Relaxed point defects in Se3BiY (R3m)

Each is one defect in a periodic cell, named by the atoms that it adds and removes. Nearby atoms may have rearranged, and its site needn't be the most stable one. Unless it was free, the lattice is the bulk crystal's, which may come from another functional.

One Bi vacancy (Bi11Se36Y12, net moment 1 μB), relaxed in r2SCAN+rVV10:
59
Lattice="12.3781 0 0 2.063 8.3376 9.6817 -18.5672 -5.9554 9.6817" pbc="T T T"
Bi 2.05 -1.167 2.017
Bi 6.16 -1.172 2.044
Bi -2.08 -1.208 2.069
Se 2.046 1.194 3.546
Se 6.133 1.234 3.543
Se 10.26 1.205 3.545
Se 2.061 3.582 6.435
Se 10.348 3.597 6.447
Se -10.314 -3.561 6.489
Se -6.177 -3.608 6.458
Se -2.061 -3.583 6.459
Se -4.097 -0.026 6.472
Se 0.009 -0.005 6.483
Se 4.155 -0.021 6.48
Se 6.24 3.556 6.497
Y -6.162 -1.232 7.848
Y 4.104 2.394 7.816
Y -8.25 -4.753 7.875
Y -4.11 -4.8 7.863
Y -12.384 -4.732 7.908
Y -2.035 -1.204 7.907
Y 2.061 -1.18 7.911
Y -4.056 2.354 7.865
Y 0.012 2.367 7.887
Y 2.067 5.956 7.861
Y 6.206 5.951 7.881
Y 10.334 5.956 7.882
Se 2.16 1.245 9.613
Se -10.312 -5.908 9.712
Se -12.382 -2.388 9.693
Se -8.242 -2.378 9.67
Se -4.119 -2.421 9.656
Se -6.059 1.112 9.741
Se -2.049 1.19 9.674
Se 4.148 4.739 9.66
Se 8.312 4.745 9.701
Se 0.01 4.761 9.666
Se 2.068 8.322 9.662
Se 6.184 8.31 9.677
Bi -4.223 -0.018 11.634
Bi -2.097 3.496 11.648
Bi -10.434 -3.567 11.651
Bi -6.249 -3.587 11.716
Bi -8.365 0.039 11.661
Bi 2.058 3.534 11.667
Bi -6.213 3.608 11.73
Bi -14.522 -3.384 11.826
Se -12.344 0.052 12.217
Se -6.25 -1.168 13.181
Se -4.143 2.332 13.195
Se -8.259 2.392 13.228
Se -2.08 5.908 13.216
Se 2.056 5.92 13.225
Se -10.487 -1.037 13.271
Se 0.048 2.21 13.277
Se 6.176 5.959 13.255
Se -14.423 1.155 16.137
Se -10.29 1.202 16.194
Se -6.187 1.201 16.158
